Relaxed structures from a DFT study of an adlayer of atomic H on N/Ti-terminated TiN(100)

They can include metastable forms and reference structures, such as a clean host or a free molecule. Learned potentials proposed many of the starting structures, and made any amorphous part.

A slab (H14N48Ti48), relaxed in rev-vdW-DF2 with the first 48 atoms held:
110
Lattice="10.7848 0 0 -4.148 9.9552 0 0 0 22.5" pbc="T T F"
N 0.01 0 6
Ti 2.084 0.415 6
N 4.158 0.83 6
Ti 6.232 1.244 6
N 8.306 1.659 6
Ti -0.405 2.074 6
N 1.669 2.489 6
Ti 3.743 2.904 6
N 5.817 3.318 6
Ti 7.891 3.733 6
N -0.82 4.148 6
Ti 1.254 4.563 6
N 3.328 4.978 6
Ti 5.402 5.392 6
N 7.476 5.807 6
Ti -1.234 6.222 6
N 0.84 6.637 6
Ti 2.914 7.052 6
N 4.988 7.466 6
Ti 7.062 7.881 6
N -1.649 8.296 6
Ti 0.425 8.711 6
N 2.499 9.126 6
Ti 4.573 9.54 6
Ti 0.01 0 8.115
N 2.084 0.415 8.115
Ti 4.158 0.83 8.115
N 6.232 1.244 8.115
Ti 8.306 1.659 8.115
N -0.405 2.074 8.115
Ti 1.669 2.489 8.115
N 3.743 2.904 8.115
Ti 5.817 3.318 8.115
N 7.891 3.733 8.115
Ti -0.82 4.148 8.115
N 1.254 4.563 8.115
Ti 3.328 4.978 8.115
N 5.402 5.392 8.115
Ti 7.476 5.807 8.115
N -1.234 6.222 8.115
Ti 0.84 6.637 8.115
N 2.914 7.052 8.115
Ti 4.988 7.466 8.115
N 7.062 7.881 8.115
Ti -1.649 8.296 8.115
N 0.425 8.711 8.115
Ti 2.499 9.126 8.115
N 4.573 9.54 8.115
Ti 2.097 0.445 10.205
N 4.164 0.829 10.23
N 8.299 1.652 10.235
Ti -0.406 2.075 10.204
N 1.676 2.498 10.23
N 5.812 3.316 10.234
Ti 7.878 3.705 10.203
N -0.812 4.148 10.237
Ti 1.3 4.566 10.247
N 3.336 4.974 10.236
Ti 5.38 5.386 10.201
N 7.484 5.808 10.226
Ti -1.203 6.217 10.188
N 0.852 6.635 10.233
N 4.981 7.474 10.239
Ti 7.029 7.881 10.195
N -1.655 8.296 10.235
N 2.494 9.133 10.205
Ti 4.524 9.542 10.239
N 6.637 9.951 10.235
Ti 6.221 1.25 10.256
Ti 3.753 2.898 10.257
Ti 2.916 7.054 10.267
Ti 0.469 8.719 10.261
Ti 0.059 0.006 12.224
Ti -0.879 4.133 12.231
Ti 7.507 5.801 12.214
Ti -1.731 8.284 12.216
Ti 4.005 0.803 12.343
Ti 3.45 5.001 12.345
N -1.268 6.216 12.35
Ti 0.667 6.588 12.349
Ti 2.521 9.113 12.287
N 2.048 0.387 12.371
N 6.242 1.236 12.395
Ti 8.398 1.771 12.37
N -0.414 2.071 12.351
Ti 1.554 2.396 12.372
N 3.739 2.903 12.422
Ti 5.934 3.419 12.376
N 7.915 3.756 12.381
N 1.222 4.558 12.405
N 5.442 5.398 12.369
N 2.926 7.04 12.425
Ti 5.151 7.409 12.392
N 7.087 7.875 12.357
N 0.388 8.693 12.443
N 4.592 9.524 12.397
H 6.095 1.323 13.434
H 1.614 4.556 13.408
H 4.398 9.687 13.428
H 3.813 2.87 13.473
H 2.832 7.095 13.471
H 0.711 8.799 13.456
H 4.222 0.795 14.097
H 8.397 1.458 14.111
H 1.598 2.591 14.121
H 5.765 3.215 14.114
H 3.107 4.916 14.081
H 0.814 6.623 14.11
H 5.015 7.602 14.133
H 2.425 9.109 14.061

A slab (H14N48Ti48), relaxed in rev-vdW-DF2 with the first 48 atoms held:
110
Lattice="10.7848 0 0 -4.148 9.9552 0 0 0 22.5" pbc="T T F"
N 0.01 0 6
Ti 2.084 0.415 6
N 4.158 0.83 6
Ti 6.232 1.244 6
N 8.306 1.659 6
Ti -0.405 2.074 6
N 1.669 2.489 6
Ti 3.743 2.904 6
N 5.817 3.318 6
Ti 7.891 3.733 6
N -0.82 4.148 6
Ti 1.254 4.563 6
N 3.328 4.978 6
Ti 5.402 5.392 6
N 7.476 5.807 6
Ti -1.234 6.222 6
N 0.84 6.637 6
Ti 2.914 7.052 6
N 4.988 7.466 6
Ti 7.062 7.881 6
N -1.649 8.296 6
Ti 0.425 8.711 6
N 2.499 9.126 6
Ti 4.573 9.54 6
Ti 0.01 0 8.115
N 2.084 0.415 8.115
Ti 4.158 0.83 8.115
N 6.232 1.244 8.115
Ti 8.306 1.659 8.115
N -0.405 2.074 8.115
Ti 1.669 2.489 8.115
N 3.743 2.904 8.115
Ti 5.817 3.318 8.115
N 7.891 3.733 8.115
Ti -0.82 4.148 8.115
N 1.254 4.563 8.115
Ti 3.328 4.978 8.115
N 5.402 5.392 8.115
Ti 7.476 5.807 8.115
N -1.234 6.222 8.115
Ti 0.84 6.637 8.115
N 2.914 7.052 8.115
Ti 4.988 7.466 8.115
N 7.062 7.881 8.115
Ti -1.649 8.296 8.115
N 0.425 8.711 8.115
Ti 2.499 9.126 8.115
N 4.573 9.54 8.115
Ti 2.095 0.443 10.207
N 4.164 0.833 10.233
N 8.3 1.651 10.233
Ti -0.409 2.086 10.203
N 1.665 2.5 10.225
Ti 7.893 3.741 10.211
N -0.814 4.153 10.243
Ti 1.282 4.569 10.245
N 3.336 4.978 10.229
Ti 5.411 5.41 10.204
N 7.482 5.806 10.209
Ti -1.245 6.211 10.19
N 0.842 6.636 10.234
N 4.985 7.471 10.244
Ti 7.043 7.846 10.201
N -1.654 8.3 10.242
N 2.498 9.118 10.197
Ti 4.535 9.522 10.237
N -4.145 9.947 10.238
Ti 6.235 1.213 10.251
Ti 3.717 2.894 10.253
N 5.816 3.312 10.256
Ti 2.918 7.059 10.263
Ti 0.464 8.722 10.262
Ti 0.057 0.023 12.22
Ti 5.909 3.396 12.243
Ti -0.892 4.138 12.247
Ti -1.736 8.296 12.232
Ti 4.018 0.823 12.35
Ti 1.553 2.402 12.348
Ti 3.469 5.011 12.329
N -1.25 6.226 12.332
Ti 0.669 6.6 12.34
Ti 2.522 9.138 12.275
N 2.051 0.394 12.372
N 6.225 1.278 12.403
Ti 8.394 1.767 12.377
N -0.416 2.079 12.364
N 3.771 2.924 12.435
N 7.901 3.748 12.359
N 1.224 4.567 12.409
N 5.441 5.397 12.377
Ti 7.508 5.8 12.408
N 2.938 7.062 12.417
Ti 5.147 7.406 12.379
N 7.081 7.892 12.354
N 0.387 8.704 12.446
N 4.58 9.572 12.388
H 6.243 1.046 13.433
H 1.58 4.562 13.414
H 4.554 9.217 13.406
H 3.47 2.882 13.454
H 2.749 7.048 13.452
H 0.713 8.788 13.459
H 4.248 0.844 14.107
H 8.245 1.621 14.127
H 1.732 2.601 14.101
H 3.189 4.917 14.079
H 0.883 6.642 14.097
H 4.957 7.804 14.104
H 2.407 9.163 14.052
H 7.609 5.764 14.155

A slab (H14N48Ti48), relaxed in rev-vdW-DF2 with the first 48 atoms held:
110
Lattice="10.7848 0 0 -4.148 9.9552 0 0 0 22.5" pbc="T T F"
N 0.01 0 6
Ti 2.084 0.415 6
N 4.158 0.83 6
Ti 6.232 1.244 6
N 8.306 1.659 6
Ti -0.405 2.074 6
N 1.669 2.489 6
Ti 3.743 2.904 6
N 5.817 3.318 6
Ti 7.891 3.733 6
N -0.82 4.148 6
Ti 1.254 4.563 6
N 3.328 4.978 6
Ti 5.402 5.392 6
N 7.476 5.807 6
Ti -1.234 6.222 6
N 0.84 6.637 6
Ti 2.914 7.052 6
N 4.988 7.466 6
Ti 7.062 7.881 6
N -1.649 8.296 6
Ti 0.425 8.711 6
N 2.499 9.126 6
Ti 4.573 9.54 6
Ti 0.01 0 8.115
N 2.084 0.415 8.115
Ti 4.158 0.83 8.115
N 6.232 1.244 8.115
Ti 8.306 1.659 8.115
N -0.405 2.074 8.115
Ti 1.669 2.489 8.115
N 3.743 2.904 8.115
Ti 5.817 3.318 8.115
N 7.891 3.733 8.115
Ti -0.82 4.148 8.115
N 1.254 4.563 8.115
Ti 3.328 4.978 8.115
N 5.402 5.392 8.115
Ti 7.476 5.807 8.115
N -1.234 6.222 8.115
Ti 0.84 6.637 8.115
N 2.914 7.052 8.115
Ti 4.988 7.466 8.115
N 7.062 7.881 8.115
Ti -1.649 8.296 8.115
N 0.425 8.711 8.115
Ti 2.499 9.126 8.115
N 4.573 9.54 8.115
Ti 2.074 0.415 10.203
N 4.155 0.826 10.236
N 8.313 1.664 10.244
Ti -0.388 2.048 10.21
N 1.67 2.493 10.238
N 5.815 3.311 10.234
Ti 7.866 3.757 10.195
N -0.821 4.142 10.23
Ti 1.272 4.58 10.21
N 3.331 4.978 10.236
Ti 5.399 5.364 10.249
N 7.468 5.81 10.224
Ti -1.24 6.231 10.2
N 0.833 6.642 10.231
Ti 7.063 7.879 10.214
N -1.645 8.298 10.248
N 2.504 9.127 10.227
Ti 4.582 9.536 10.203
N -4.135 9.953 10.209
Ti 6.209 1.241 10.256
Ti 3.763 2.908 10.265
Ti 2.886 7.046 10.259
N 4.987 7.455 10.254
Ti 0.453 8.713 10.25
Ti 8.416 1.67 12.235
Ti -0.832 4.149 12.218
Ti 5.094 7.544 12.242
Ti -1.738 8.275 12.248
N 2.061 0.41 12.348
Ti 3.982 0.796 12.329
Ti 1.556 2.484 12.275
Ti 6 3.344 12.328
Ti 3.197 4.955 12.343
N 7.069 7.891 12.343
Ti 2.656 9.163 12.325
Ti 0.018 0.004 12.396
N 6.279 1.257 12.433
N -0.413 2.086 12.356
N 3.703 2.894 12.429
N 7.931 3.729 12.353
N 1.22 4.547 12.364
N 5.417 5.41 12.416
Ti 7.57 5.838 12.401
N -1.245 6.219 12.369
Ti 0.713 6.537 12.355
N 2.947 7.063 12.438
N 0.396 8.713 12.413
N 4.604 9.554 12.354
H 5.912 1.166 13.428
H 4.085 2.965 13.422
H 5.234 5.235 13.441
H 0.717 8.676 13.421
H 2.646 7.05 13.454
H 4.273 0.833 14.086
H 5.678 3.287 14.079
H 3.446 4.992 14.107
H 7.414 5.895 14.15
H 0.895 6.751 14.109
H 2.434 9.101 14.09
H 0.026 0.031 14.158
H 1.362 2.124 14.49
H 1.689 2.818 14.502

A slab (H14N48Ti48), relaxed in rev-vdW-DF2 with the first 48 atoms held:
110
Lattice="10.7848 0 0 -4.148 9.9552 0 0 0 22.5" pbc="T T F"
N 0.01 0 6
Ti 2.084 0.415 6
N 4.158 0.83 6
Ti 6.232 1.244 6
N 8.306 1.659 6
Ti -0.405 2.074 6
N 1.669 2.489 6
Ti 3.743 2.904 6
N 5.817 3.318 6
Ti 7.891 3.733 6
N -0.82 4.148 6
Ti 1.254 4.563 6
N 3.328 4.978 6
Ti 5.402 5.392 6
N 7.476 5.807 6
Ti -1.234 6.222 6
N 0.84 6.637 6
Ti 2.914 7.052 6
N 4.988 7.466 6
Ti 7.062 7.881 6
N -1.649 8.296 6
Ti 0.425 8.711 6
N 2.499 9.126 6
Ti 4.573 9.54 6
Ti 0.01 0 8.115
N 2.084 0.415 8.115
Ti 4.158 0.83 8.115
N 6.232 1.244 8.115
Ti 8.306 1.659 8.115
N -0.405 2.074 8.115
Ti 1.669 2.489 8.115
N 3.743 2.904 8.115
Ti 5.817 3.318 8.115
N 7.891 3.733 8.115
Ti -0.82 4.148 8.115
N 1.254 4.563 8.115
Ti 3.328 4.978 8.115
N 5.402 5.392 8.115
Ti 7.476 5.807 8.115
N -1.234 6.222 8.115
Ti 0.84 6.637 8.115
N 2.914 7.052 8.115
Ti 4.988 7.466 8.115
N 7.062 7.881 8.115
Ti -1.649 8.296 8.115
N 0.425 8.711 8.115
Ti 2.499 9.126 8.115
N 4.573 9.54 8.115
Ti 2.071 0.429 10.195
N 4.153 0.827 10.237
N 8.309 1.663 10.242
Ti -0.38 2.05 10.203
N 1.673 2.494 10.241
N 5.811 3.309 10.228
Ti 7.871 3.753 10.199
N -0.816 4.141 10.239
Ti 1.291 4.564 10.25
N 3.337 4.979 10.214
Ti 5.403 5.361 10.249
N 7.472 5.811 10.216
Ti -1.236 6.225 10.198
N 0.837 6.633 10.232
Ti 7.063 7.884 10.207
N -1.65 8.3 10.248
N 2.5 9.129 10.226
Ti 4.581 9.539 10.197
N -4.139 9.95 10.207
Ti 6.202 1.243 10.253
Ti 3.746 2.91 10.263
Ti 2.888 7.046 10.258
N 4.991 7.459 10.252
Ti 0.448 8.71 10.256
Ti 8.399 1.669 12.232
Ti -0.887 4.141 12.223
Ti 5.088 7.553 12.242
Ti -1.747 8.285 12.248
Ti 3.999 0.795 12.335
Ti 5.987 3.326 12.332
Ti 3.329 5.007 12.306
Ti 0.677 6.611 12.343
N 7.063 7.887 12.329
Ti 2.655 9.168 12.323
N 4.595 9.553 12.344
N 2.052 0.402 12.368
N 6.272 1.252 12.431
N -0.423 2.077 12.362
Ti 1.545 2.389 12.37
N 3.722 2.898 12.418
N 7.925 3.729 12.356
N 1.233 4.585 12.415
N 5.406 5.417 12.432
Ti 7.558 5.836 12.383
N -1.256 6.224 12.364
N 2.949 7.08 12.431
N 0.385 8.711 12.437
Ti 6.637 9.95 12.408
H 5.866 1.18 13.424
H 1.415 4.186 13.421
H 2.636 6.972 13.442
H 0.753 8.749 13.436
H 3.868 3.024 13.452
H 5.505 5.214 13.467
H 4.347 0.846 14.078
H 1.572 2.829 14.106
H 5.763 3.338 14.089
H 3.366 5.01 14.08
H 7.396 5.893 14.136
H 0.921 6.679 14.098
H 2.398 9.108 14.083
H 6.569 9.843 14.154

A slab (H18N48Ti48), relaxed in rev-vdW-DF2 with the first 48 atoms held:
114
Lattice="10.7848 0 0 -4.148 9.9552 0 0 0 22.5" pbc="T T F"
N 0.01 0 6
Ti 2.084 0.415 6
N 4.158 0.83 6
Ti 6.232 1.244 6
N 8.306 1.659 6
Ti -0.405 2.074 6
N 1.669 2.489 6
Ti 3.743 2.904 6
N 5.817 3.318 6
Ti 7.891 3.733 6
N -0.82 4.148 6
Ti 1.254 4.563 6
N 3.328 4.978 6
Ti 5.402 5.392 6
N 7.476 5.807 6
Ti -1.234 6.222 6
N 0.84 6.637 6
Ti 2.914 7.052 6
N 4.988 7.466 6
Ti 7.062 7.881 6
N -1.649 8.296 6
Ti 0.425 8.711 6
N 2.499 9.126 6
Ti 4.573 9.54 6
Ti 0.01 0 8.115
N 2.084 0.415 8.115
Ti 4.158 0.83 8.115
N 6.232 1.244 8.115
Ti 8.306 1.659 8.115
N -0.405 2.074 8.115
Ti 1.669 2.489 8.115
N 3.743 2.904 8.115
Ti 5.817 3.318 8.115
N 7.891 3.733 8.115
Ti -0.82 4.148 8.115
N 1.254 4.563 8.115
Ti 3.328 4.978 8.115
N 5.402 5.392 8.115
Ti 7.476 5.807 8.115
N -1.234 6.222 8.115
Ti 0.84 6.637 8.115
N 2.914 7.052 8.115
Ti 4.988 7.466 8.115
N 7.062 7.881 8.115
Ti -1.649 8.296 8.115
N 0.425 8.711 8.115
Ti 2.499 9.126 8.115
N 4.573 9.54 8.115
N -0.001 0.001 10.234
Ti 2.067 0.408 10.208
N 4.154 0.826 10.22
Ti 6.245 1.239 10.209
N 8.3 1.659 10.24
Ti -0.444 2.067 10.247
N 1.666 2.488 10.237
Ti 3.765 2.902 10.217
N 5.822 3.323 10.235
N -0.825 4.139 10.232
Ti 1.243 4.557 10.209
N 3.334 4.979 10.231
N 7.477 5.808 10.229
Ti -1.254 6.202 10.206
N 0.841 6.641 10.228
Ti 2.933 7.075 10.201
N 4.989 7.464 10.238
N -1.645 8.294 10.231
Ti 0.442 8.725 10.209
N 2.499 9.128 10.225
Ti 7.89 3.734 10.261
Ti 5.436 5.399 10.252
Ti 7.031 7.881 10.261
Ti 4.57 9.538 10.261
Ti 1.744 2.51 12.222
Ti 0.85 6.638 12.217
Ti 0.185 0.033 12.344
Ti 4.141 0.824 12.255
Ti 8.161 1.624 12.345
Ti 3.247 4.95 12.251
Ti 7.623 5.841 12.328
N 2.882 7.04 12.347
Ti 4.814 7.441 12.334
Ti -1.55 8.307 12.252
N 2.115 0.422 12.354
N 6.2 1.233 12.354
N -0.371 2.078 12.401
N 3.72 2.894 12.37
Ti 5.686 3.221 12.371
N 7.889 3.731 12.426
Ti -0.683 4.249 12.375
N 1.274 4.57 12.367
N 5.375 5.395 12.398
N -1.198 6.24 12.363
N 7.101 7.89 12.425
N 0.411 8.701 12.359
Ti 2.361 9.096 12.41
N 4.548 9.533 12.44
H -0.738 2.082 13.403
H 5.73 5.369 13.399
H 6.704 7.796 13.415
H 7.899 3.746 13.477
H 4.71 9.588 13.478
H 0.043 0.027 14.116
H 8.499 1.708 14.086
H 5.744 3.443 14.127
H -0.741 4.056 14.133
H 7.349 5.794 14.083
H 5.155 7.454 14.082
H 2.368 9.104 14.171
H 4.584 0.562 14.475
H 3.92 0.945 14.51
H 3.592 4.645 14.498
H 3.029 5.164 14.522
H -1.414 7.993 14.516
H -1.852 8.621 14.5

A slab (H18N48Ti48), relaxed in rev-vdW-DF2 with the first 48 atoms held:
114
Lattice="10.7848 0 0 -4.148 9.9552 0 0 0 22.5" pbc="T T F"
N 0.01 0 6
Ti 2.084 0.415 6
N 4.158 0.83 6
Ti 6.232 1.244 6
N 8.306 1.659 6
Ti -0.405 2.074 6
N 1.669 2.489 6
Ti 3.743 2.904 6
N 5.817 3.318 6
Ti 7.891 3.733 6
N -0.82 4.148 6
Ti 1.254 4.563 6
N 3.328 4.978 6
Ti 5.402 5.392 6
N 7.476 5.807 6
Ti -1.234 6.222 6
N 0.84 6.637 6
Ti 2.914 7.052 6
N 4.988 7.466 6
Ti 7.062 7.881 6
N -1.649 8.296 6
Ti 0.425 8.711 6
N 2.499 9.126 6
Ti 4.573 9.54 6
Ti 0.01 0 8.115
N 2.084 0.415 8.115
Ti 4.158 0.83 8.115
N 6.232 1.244 8.115
Ti 8.306 1.659 8.115
N -0.405 2.074 8.115
Ti 1.669 2.489 8.115
N 3.743 2.904 8.115
Ti 5.817 3.318 8.115
N 7.891 3.733 8.115
Ti -0.82 4.148 8.115
N 1.254 4.563 8.115
Ti 3.328 4.978 8.115
N 5.402 5.392 8.115
Ti 7.476 5.807 8.115
N -1.234 6.222 8.115
Ti 0.84 6.637 8.115
N 2.914 7.052 8.115
Ti 4.988 7.466 8.115
N 7.062 7.881 8.115
Ti -1.649 8.296 8.115
N 0.425 8.711 8.115
Ti 2.499 9.126 8.115
N 4.573 9.54 8.115
N 0.012 0.003 10.218
Ti 2.094 0.409 10.209
N 4.158 0.827 10.214
Ti 6.232 1.268 10.215
N 8.3 1.665 10.229
Ti -0.426 2.101 10.199
N 1.671 2.486 10.236
Ti 3.762 2.928 10.208
N 5.826 3.32 10.228
N -0.824 4.153 10.233
N 3.33 4.971 10.232
N 7.478 5.808 10.226
N 0.838 6.635 10.229
N 4.982 7.457 10.235
Ti 7.065 7.852 10.217
N -1.65 8.295 10.229
Ti 0.424 8.688 10.206
N 2.5 9.122 10.232
Ti 4.57 9.536 10.222
Ti 7.884 3.765 10.257
Ti 1.246 4.593 10.263
Ti 5.407 5.366 10.264
Ti -1.222 6.201 10.268
Ti 2.903 7.006 10.255
Ti 0.006 0.01 12.196
Ti 4.159 0.825 12.238
Ti 1.699 2.392 12.22
Ti 5.026 7.599 12.249
Ti 2.489 9.203 12.213
Ti 8.319 1.565 12.254
Ti 5.771 3.156 12.347
Ti -0.779 3.974 12.331
Ti 3.353 4.839 12.33
Ti 7.451 5.966 12.324
Ti 0.804 6.818 12.33
Ti -1.678 8.407 12.256
N 2.077 0.425 12.373
N 6.235 1.219 12.366
N -0.39 2.04 12.363
N 3.73 2.871 12.363
N 7.901 3.712 12.42
N 1.261 4.534 12.447
N 5.397 5.419 12.437
N -1.239 6.263 12.437
N 2.924 7.096 12.442
N 7.067 7.931 12.369
N 0.418 8.751 12.355
N 4.573 9.551 12.384
H 7.749 3.981 13.427
H -1.179 5.908 13.433
H 2.914 6.641 13.413
H 1.166 4.838 13.453
H 5.521 5.153 13.45
H 5.871 3.326 14.131
H -0.828 4.208 14.11
H 3.276 5.159 14.106
H 7.436 5.798 14.115
H 0.852 6.648 14.119
H 4.064 0.608 14.549
H 4.412 1.288 14.498
H 8.642 1.64 14.529
H 7.879 1.685 14.51
H 5.46 7.35 14.508
H 4.832 7.788 14.544
H -1.221 8.205 14.508
H -1.959 8.402 14.541

A slab (H18N48Ti48), relaxed in rev-vdW-DF2 with the first 48 atoms held:
114
Lattice="10.7848 0 0 -4.148 9.9552 0 0 0 22.5" pbc="T T F"
N 0.01 0 6
Ti 2.084 0.415 6
N 4.158 0.83 6
Ti 6.232 1.244 6
N 8.306 1.659 6
Ti -0.405 2.074 6
N 1.669 2.489 6
Ti 3.743 2.904 6
N 5.817 3.318 6
Ti 7.891 3.733 6
N -0.82 4.148 6
Ti 1.254 4.563 6
N 3.328 4.978 6
Ti 5.402 5.392 6
N 7.476 5.807 6
Ti -1.234 6.222 6
N 0.84 6.637 6
Ti 2.914 7.052 6
N 4.988 7.466 6
Ti 7.062 7.881 6
N -1.649 8.296 6
Ti 0.425 8.711 6
N 2.499 9.126 6
Ti 4.573 9.54 6
Ti 0.01 0 8.115
N 2.084 0.415 8.115
Ti 4.158 0.83 8.115
N 6.232 1.244 8.115
Ti 8.306 1.659 8.115
N -0.405 2.074 8.115
Ti 1.669 2.489 8.115
N 3.743 2.904 8.115
Ti 5.817 3.318 8.115
N 7.891 3.733 8.115
Ti -0.82 4.148 8.115
N 1.254 4.563 8.115
Ti 3.328 4.978 8.115
N 5.402 5.392 8.115
Ti 7.476 5.807 8.115
N -1.234 6.222 8.115
Ti 0.84 6.637 8.115
N 2.914 7.052 8.115
Ti 4.988 7.466 8.115
N 7.062 7.881 8.115
Ti -1.649 8.296 8.115
N 0.425 8.711 8.115
Ti 2.499 9.126 8.115
N 4.573 9.54 8.115
N 0.007 0.007 10.222
Ti 2.088 0.414 10.207
N 4.165 0.831 10.225
Ti 6.247 1.202 10.248
N 8.297 1.653 10.228
N 1.657 2.491 10.237
Ti 3.738 2.882 10.208
N 5.817 3.315 10.233
Ti 7.925 3.735 10.21
N -0.822 4.143 10.215
Ti 1.225 4.56 10.206
N 3.324 4.979 10.224
Ti 5.404 5.412 10.209
N 7.474 5.816 10.228
Ti -1.244 6.203 10.216
N 0.844 6.643 10.236
N 4.994 7.474 10.224
N -1.65 8.294 10.229
N 2.508 9.129 10.199
Ti -0.442 2.068 10.251
Ti 2.941 7.098 10.256
Ti 7.031 7.909 10.27
Ti 0.443 8.741 10.258
Ti 4.571 9.537 10.266
Ti 1.706 2.534 12.228
Ti 5.789 3.382 12.209
Ti 3.323 4.893 12.238
Ti 0.782 6.531 12.212
Ti -1.633 8.254 12.239
Ti 0.148 0.042 12.317
Ti 4.03 0.932 12.341
Ti 8.272 1.81 12.335
N 1.264 4.558 12.343
Ti 7.514 5.739 12.258
Ti 5.028 7.297 12.331
Ti 2.5 9.106 12.277
N 2.092 0.424 12.355
N 6.231 1.259 12.443
N 3.74 2.916 12.374
N 7.877 3.745 12.352
Ti -0.81 4.234 12.387
N 5.407 5.349 12.358
N -1.236 6.228 12.364
N 0.412 8.671 12.446
N 4.57 9.519 12.398
N -0.379 2.079 12.463
N 2.894 6.996 12.453
N 7.081 7.85 12.463
H 2.988 7.362 13.45
H 6.808 8.188 13.447
H 0.588 9.013 13.437
H 4.674 9.605 13.435
H 6.143 1.059 13.472
H -0.689 2.084 13.483
H 4.222 0.755 14.123
H 8.358 1.642 14.108
H 4.995 7.39 14.121
H 2.458 9.02 14.082
H 6.681 9.825 14.106
H -0.745 4.197 14.166
H 3.072 4.688 14.542
H 3.643 5.197 14.526
H 7.83 5.418 14.498
H 7.182 5.831 14.525
H -1.556 7.93 14.521
H -1.708 8.68 14.522

A slab (H18N48Ti48), relaxed in rev-vdW-DF2 with the first 48 atoms held:
114
Lattice="10.7848 0 0 -4.148 9.9552 0 0 0 22.5" pbc="T T F"
N 0.01 0 6
Ti 2.084 0.415 6
N 4.158 0.83 6
Ti 6.232 1.244 6
N 8.306 1.659 6
Ti -0.405 2.074 6
N 1.669 2.489 6
Ti 3.743 2.904 6
N 5.817 3.318 6
Ti 7.891 3.733 6
N -0.82 4.148 6
Ti 1.254 4.563 6
N 3.328 4.978 6
Ti 5.402 5.392 6
N 7.476 5.807 6
Ti -1.234 6.222 6
N 0.84 6.637 6
Ti 2.914 7.052 6
N 4.988 7.466 6
Ti 7.062 7.881 6
N -1.649 8.296 6
Ti 0.425 8.711 6
N 2.499 9.126 6
Ti 4.573 9.54 6
Ti 0.01 0 8.115
N 2.084 0.415 8.115
Ti 4.158 0.83 8.115
N 6.232 1.244 8.115
Ti 8.306 1.659 8.115
N -0.405 2.074 8.115
Ti 1.669 2.489 8.115
N 3.743 2.904 8.115
Ti 5.817 3.318 8.115
N 7.891 3.733 8.115
Ti -0.82 4.148 8.115
N 1.254 4.563 8.115
Ti 3.328 4.978 8.115
N 5.402 5.392 8.115
Ti 7.476 5.807 8.115
N -1.234 6.222 8.115
Ti 0.84 6.637 8.115
N 2.914 7.052 8.115
Ti 4.988 7.466 8.115
N 7.062 7.881 8.115
Ti -1.649 8.296 8.115
N 0.425 8.711 8.115
Ti 2.499 9.126 8.115
N 4.573 9.54 8.115
N 0.015 0.01 10.232
Ti 2.103 0.382 10.196
N 4.16 0.825 10.225
Ti 6.233 1.257 10.229
N 8.303 1.668 10.234
Ti -0.427 2.1 10.202
N 1.673 2.475 10.231
Ti 3.767 2.923 10.208
N 5.823 3.327 10.24
N -0.83 4.155 10.238
Ti 1.251 4.579 10.217
N 3.331 4.975 10.236
N 7.465 5.809 10.232
N 0.843 6.636 10.24
N 4.989 7.464 10.235
Ti 7.072 7.864 10.208
N -1.645 8.288 10.23
Ti 0.412 8.691 10.227
N 2.497 9.117 10.233
Ti 4.57 9.532 10.222
Ti 7.876 3.765 10.258
Ti 5.398 5.39 10.266
Ti -1.253 6.221 10.276
Ti 2.939 7.022 10.255
Ti 0.027 0.025 12.219
Ti 1.685 2.441 12.215
Ti 2.473 9.197 12.243
Ti 4.147 0.819 12.257
Ti 8.329 1.585 12.257
Ti 7.452 5.951 12.331
Ti 0.824 6.667 12.264
N 0.437 8.715 12.338
N 2.079 0.433 12.357
N 6.231 1.224 12.367
N -0.385 2.053 12.357
N 3.726 2.873 12.362
Ti 5.758 3.164 12.376
N 7.901 3.707 12.385
Ti -0.683 4.03 12.366
N 1.258 4.537 12.359
Ti 3.241 4.837 12.359
N 5.41 5.401 12.419
N -1.217 6.234 12.437
N 2.893 7.064 12.406
Ti 5.044 7.63 12.359
N 7.068 7.923 12.362
Ti -1.644 8.42 12.404
N 4.583 9.568 12.371
H 7.824 4.026 13.391
H -1.496 6.043 13.447
H 3.262 6.874 13.391
H 5.296 5.354 13.46
H 5.913 3.269 14.14
H -0.861 4.163 14.124
H 3.296 5.114 14.118
H 7.583 5.671 14.085
H 4.78 7.481 14.122
H -1.532 8.354 14.17
H 3.894 0.523 14.502
H 4.301 1.176 14.503
H 8.609 1.541 14.509
H 7.887 1.795 14.477
H 1.076 6.345 14.491
H 0.589 6.94 14.488
H 2.909 8.974 14.5
H 2.216 9.299 14.517
